Relaxed structures: Cmc21 Zn2PN3(100) on Cmc21 Si2N2O(110)

1 cell of Zn2PN3(100) on 1 of Si2N2O(110), with [001] along [001]; the film is strained by −1.4% and −4.0% in the plane and +2.3% along its normal. The learned potential PET-MAD placed the film on the substrate, for up to three pairs of terminations. DFT then relaxed up to 6 Å on each side of the interface, with the rest of the substrate held and the rest of the film rigid, and the same atoms of each slab alone.

The strained slab of Cmc21 Zn2PN3(100) alone (24 N, 8 P and 16 Zn atoms), relaxed in r2SCAN+rVV10:
48
Lattice="4.8488 0 0 0 5.2174 0 0 0 30.24" pbc="T T F"
N 0.447 1.525 6.556
Zn 2.345 1.801 6.591
Zn 4.77 3.373 6.591
N 2.872 3.649 6.556
P 0.063 0.831 7.947
P 2.488 4.343 7.947
N 3.217 0.639 7.985
N 0.793 4.535 7.985
N 0.469 1.556 9.335
N 2.894 3.618 9.335
Zn 2.435 1.717 9.586
Zn 0.011 3.457 9.585
Zn 0.017 0.855 11.141
Zn 2.441 4.319 11.142
N 2.898 1 11.374
N 0.473 4.174 11.374
P 2.482 1.729 12.739
N 0.794 1.93 12.739
N 3.217 3.243 12.74
P 0.058 3.444 12.74
N 2.888 0.99 14.101
N 0.467 4.183 14.1
Zn 0.009 0.862 14.33
Zn 2.437 4.311 14.331
Zn 2.435 1.706 15.909
Zn 0.012 3.469 15.909
N 0.464 1.573 16.138
N 2.893 3.6 16.139
N 3.217 0.635 17.501
P 0.058 0.836 17.5
P 2.482 4.338 17.5
N 0.794 4.539 17.499
N 0.467 1.575 18.86
N 2.888 3.599 18.861
Zn 2.439 1.704 19.1
Zn 0.012 3.469 19.1
Zn 0.006 0.854 20.648
Zn 2.429 4.321 20.648
N 2.886 1.003 20.904
N 0.46 4.171 20.904
P 2.476 1.729 22.285
N 0.778 1.929 22.256
N 3.203 3.246 22.257
P 0.052 3.446 22.287
Zn 4.755 0.761 23.638
Zn 2.333 4.415 23.639
N 2.864 1.04 23.678
N 0.44 4.137 23.678
